Relaxed crystal structures

La5Cu4P4O4Cl2 (I4/mmm), relaxed in r2SCAN:
{"group": "I4/mmm", "cell": {"a": 4.067, "c": 40.811}, "sites": [["La", "2a", 0, 0, 0], ["La", "4e", 0, 0, 0.1938], ["La", "4e", 0, 0, 0.3665], ["Cu", "8g", 0, 0.5, 0.0611], ["P", "4e", 0, 0, 0.0894], ["P", "4e", 0, 0, 0.4724], ["O", "8g", 0, 0.5, 0.1636], ["Cl", "4e", 0, 0, 0.2729]]}

LaRu2P2 (I4/mmm), relaxed in PBEsol:
{"group": "I4/mmm", "cell": {"a": 4.014, "c": 10.586}, "sites": [["La", "2a", 0, 0, 0], ["Ru", "4d", 0, 0.5, 0.25], ["P", "4e", 0, 0, 0.3593]]}

SrLaNi4P4 (P4/mmm), relaxed in r2SCAN:
{"group": "P4/mmm", "cell": {"a": 3.881, "c": 10.904}, "sites": [["La", "1a", 0, 0, 0], ["Sr", "1d", 0.5, 0.5, 0.5], ["Ni", "4i", 0, 0.5, 0.2453], ["P", "2h", 0.5, 0.5, 0.1417], ["P", "2g", 0, 0, 0.3456]]}

SrLaNi4As2P2 (P4/mmm), relaxed in r2SCAN:
{"group": "P4/mmm", "cell": {"a": 4.006, "c": 10.541}, "sites": [["La", "1a", 0, 0, 0], ["Sr", "1d", 0.5, 0.5, 0.5], ["Ni", "4i", 0, 0.5, 0.2284], ["P", "2h", 0.5, 0.5, 0.1294], ["As", "2g", 0, 0, 0.3463]]}

SrLaNi4P4 (Cmmm), relaxed in r2SCAN:
{"group": "Cmmm", "cell": {"a": 5.484, "b": 10.87, "c": 5.496}, "sites": [["La", "2a", 0, 0, 0], ["Sr", "2c", 0.5, 0, 0.5], ["Ni", "8m", 0.25, 0.25, 0.2468], ["P", "4i", 0, 0.3537, 0], ["P", "4j", 0, 0.1494, 0.5]]}

SrLaNi4P4 (P4/nmm), relaxed in r2SCAN:
{"group": "P4/nmm", "origin": 2, "cell": {"a": 3.883, "c": 21.8}, "sites": [["La", "2c", 0.25, 0.25, 0.1223], ["Sr", "2c", 0.25, 0.25, 0.6281], ["Ni", "2a", 0.75, 0.25, 0], ["Ni", "2b", 0.75, 0.25, 0.5], ["Ni", "4f", 0.75, 0.25, 0.2451], ["P", "2c", 0.25, 0.25, 0.9487], ["P", "2c", 0.25, 0.25, 0.8067], ["P", "2c", 0.25, 0.25, 0.2955], ["P", "2c", 0.25, 0.25, 0.4496]]}

SrLaNi3CuP4 (Pmm2), relaxed in r2SCAN:
{"group": "Pmm2", "cell": {"a": 4.011, "b": 4.011, "c": 9.75}, "sites": [["La", "1a", 0, 0, 0], ["Sr", "1d", 0.5, 0.5, 0.5019], ["Cu", "1b", 0, 0.5, 0.2518], ["Ni", "1c", 0.5, 0, 0.2481], ["Ni", "1b", 0, 0.5, 0.7524], ["Ni", "1c", 0.5, 0, 0.7524], ["P", "1d", 0.5, 0.5, 0.1221], ["P", "1d", 0.5, 0.5, 0.8651], ["P", "1a", 0, 0, 0.3707], ["P", "1a", 0, 0, 0.6403]]}

LaCu6P2 (P4/mmm), relaxed in r2SCAN:
{"group": "P4/mmm", "cell": {"a": 3.907, "c": 8.625}, "sites": [["La", "1a", 0, 0, 0], ["Cu", "4i", 0, 0.5, 0.3179], ["Cu", "1b", 0, 0, 0.5], ["Cu", "1d", 0.5, 0.5, 0.5], ["P", "2h", 0.5, 0.5, 0.1773]]}

LaAcNi4P4 (Cmmm), relaxed in r2SCAN:
{"group": "Cmmm", "cell": {"a": 5.525, "b": 10.93, "c": 5.536}, "sites": [["La", "2a", 0, 0, 0], ["Ac", "2c", 0.5, 0, 0.5], ["Ni", "8m", 0.25, 0.25, 0.2473], ["P", "4i", 0, 0.3519, 0], ["P", "4j", 0, 0.1503, 0.5]]}
